Relaxed surfaces of Ti3Ag2 (I4/mmm)

Miller indices refer to the conventional cell with roughly a = 2.9 Å, c = 19.9 Å. A slab's termination, or an adsorbate's site, needn't be the most stable one. Unless it was free, the lattice is the bulk crystal's, which may come from another functional.

A (001) slab (2 Ag and 3 Ti atoms), relaxed in RPBE:
5
Lattice="2.9406 0 0 0 2.9406 0 0 0 22.9618" pbc="T T F"
Ag 0 0 7.403
Ti 1.47 1.47 9.497
Ti 0 0 11.481
Ti 1.47 1.47 13.464
Ag 0 0 15.559

A (001) slab with H added as an adsorbate (10 Ag, 1 H and 15 Ti atoms), relaxed in RPBE with the first 15 atoms held:
26
Lattice="2.9406 5.8812 0 -5.8812 2.9406 0 0 0 22.9618" pbc="T T F"
Ag 0 0 6.153
Ag -2.941 2.941 6.153
Ag 0 2.941 6.153
Ag -2.941 5.881 6.153
Ag 0 5.881 6.153
Ti -1.47 1.47 8.247
Ti -4.411 4.411 8.247
Ti -1.47 4.411 8.247
Ti 1.47 4.411 8.247
Ti -1.47 7.351 8.247
Ti 0 0 10.231
Ti -2.941 2.941 10.231
Ti 0 2.941 10.231
Ti -2.941 5.881 10.231
Ti 0 5.881 10.231
Ti -4.391 4.412 12.208
Ti -1.472 4.431 12.208
Ti 1.471 4.391 12.208
Ti -1.491 7.35 12.208
Ti -1.471 1.471 12.307
Ag -2.975 2.975 14.304
Ag 0.032 2.975 14.304
Ag -2.941 5.882 14.322
Ag -0.034 5.85 14.305
Ag -2.909 8.79 14.304
H -1.472 1.472 14.448

A (001) slab with H added as an adsorbate (10 Ag, 1 H and 15 Ti atoms), relaxed in RPBE with the first 15 atoms held:
26
Lattice="2.9406 5.8812 0 -5.8812 2.9406 0 0 0 22.9618" pbc="T T F"
Ag 0 0 6.153
Ag -2.941 2.941 6.153
Ag 0 2.941 6.153
Ag -2.941 5.881 6.153
Ag 0 5.881 6.153
Ti -1.47 1.47 8.247
Ti -4.411 4.411 8.247
Ti -1.47 4.411 8.247
Ti 1.47 4.411 8.247
Ti -1.47 7.351 8.247
Ti 0 0 10.231
Ti -2.941 2.941 10.231
Ti 0 2.941 10.231
Ti -2.941 5.881 10.231
Ti 0 5.881 10.231
Ti -1.477 1.474 12.208
Ti -4.405 4.407 12.208
Ti -1.453 4.413 12.229
Ti 1.47 4.411 12.227
Ti -1.488 7.349 12.229
Ag -2.941 2.941 14.304
Ag -2.93 5.908 14.309
Ag -0.011 5.855 14.309
Ag -0.007 0.032 14.377
Ag 0.007 2.908 14.377
H 0 1.47 15.556

A (001) slab with H added as an adsorbate (10 Ag, 1 H and 15 Ti atoms), relaxed in RPBE with the first 15 atoms held:
26
Lattice="2.9406 5.8812 0 -5.8812 2.9406 0 0 0 22.9618" pbc="T T F"
Ag 0 0 6.153
Ag -2.941 2.941 6.153
Ag 0 2.941 6.153
Ag -2.941 5.881 6.153
Ag 0 5.881 6.153
Ti -1.47 1.47 8.247
Ti -4.411 4.411 8.247
Ti -1.47 4.411 8.247
Ti 1.47 4.411 8.247
Ti -1.47 7.351 8.247
Ti 0 0 10.231
Ti -2.941 2.941 10.231
Ti 0 2.941 10.231
Ti -2.941 5.881 10.231
Ti 0 5.881 10.231
Ti -1.453 1.457 12.214
Ti -4.424 4.393 12.214
Ti 1.484 4.428 12.214
Ti -1.488 7.365 12.214
Ti -1.47 4.411 12.255
Ag -2.953 2.943 14.34
Ag -0.003 2.928 14.34
Ag -2.938 5.893 14.34
Ag 0.012 5.879 14.34
Ag 0 0 14.449
H 0 0 16.155

A (001) slab with OH added as an adsorbate (10 Ag, 1 H, 1 O and 15 Ti atoms), relaxed in RPBE with the first 15 atoms held:
27
Lattice="2.9406 5.8812 0 -5.8812 2.9406 0 0 0 22.9618" pbc="T T F"
Ag 0 0 6.153
Ag -2.941 2.941 6.153
Ag 0 2.941 6.153
Ag -2.941 5.881 6.153
Ag 0 5.881 6.153
Ti -1.47 1.47 8.247
Ti -4.411 4.411 8.247
Ti -1.47 4.411 8.247
Ti 1.47 4.411 8.247
Ti -1.47 7.351 8.247
Ti 0 0 10.231
Ti -2.941 2.941 10.231
Ti 0 2.941 10.231
Ti -2.941 5.881 10.231
Ti 0 5.881 10.231
Ti -1.47 1.47 12.17
Ti -4.401 4.401 12.235
Ti -1.46 4.42 12.235
Ti 1.46 4.401 12.235
Ti -1.48 7.361 12.235
Ag 0.016 2.945 14.347
Ag -2.946 2.955 14.346
Ag -2.94 5.88 14.326
Ag -0.015 5.875 14.347
Ag -2.935 8.806 14.347
O -1.467 1.469 15.734
H -1.465 1.47 16.708

A (001) slab with OH added as an adsorbate (10 Ag, 1 H, 1 O and 15 Ti atoms), relaxed in RPBE with the first 15 atoms held:
27
Lattice="2.9406 5.8812 0 -5.8812 2.9406 0 0 0 22.9618" pbc="T T F"
Ag 0 0 6.153
Ag -2.941 2.941 6.153
Ag 0 2.941 6.153
Ag -2.941 5.881 6.153
Ag 0 5.881 6.153
Ti -1.47 1.47 8.247
Ti -4.411 4.411 8.247
Ti -1.47 4.411 8.247
Ti 1.47 4.411 8.247
Ti -1.47 7.351 8.247
Ti 0 0 10.231
Ti -2.941 2.941 10.231
Ti 0 2.941 10.231
Ti -2.941 5.881 10.231
Ti 0 5.881 10.231
Ti -1.467 1.471 12.221
Ti -4.412 4.412 12.197
Ti -1.452 4.402 12.238
Ti 1.472 4.415 12.238
Ti -1.49 7.354 12.233
Ag -2.944 2.935 14.303
Ag -2.933 5.88 14.317
Ag -0.014 5.88 14.318
Ag -0.003 2.954 14.39
Ag 2.922 5.87 14.387
O 0.469 1.467 16.063
H -0.197 1.469 16.772
